Relaxed surfaces of Ta18O13Bi4 (P4/mmm)

Miller indices refer to the conventional cell with roughly a = 4.2 Å, c = 30.9 Å. A slab's termination, or an adsorbate's site, needn't be the most stable one. Unless it was free, the lattice is the bulk crystal's, which may come from another functional.

A (001) slab (4 Bi, 13 O and 18 Ta atoms, net moment 0.4 μB), relaxed in r2SCAN with the first 23 atoms held:
35
Lattice="4.2141 0 0 0 4.2141 0 0 0 43.1344" pbc="T T F"
Ta 2.107 0 13.777
Ta 0 2.107 13.777
O 2.107 2.107 13.758
Ta 0 0 15.875
O 2.107 0 15.878
O 0 2.107 15.878
Ta 2.107 0 17.982
Ta 0 2.107 17.982
O 2.107 2.107 17.982
Ta 0 0 20.088
O 2.107 0 20.085
O 0 2.107 20.085
Ta 2.107 0 22.186
Ta 0 2.107 22.186
O 2.107 2.107 22.206
Ta 0 0 24.295
O 2.107 0 24.3
O 0 2.107 24.3
O 2.107 2.107 26.26
Ta 2.107 0 26.366
Ta 0 2.107 26.366
Bi 0 0 28.513
Bi 2.107 2.107 31.142
Bi 0 0 7.396
Ta 2.107 0 9.584
Ta 0 2.107 9.584
O 2.107 2.107 9.734
Ta 0 0 11.695
O 2.107 0 11.669
O 0 2.107 11.669
Ta 0 0 31.553
Ta 2.107 0 33.405
Ta 0 2.107 33.405
Ta 0 0 35.183
Bi 2.107 2.107 35.734
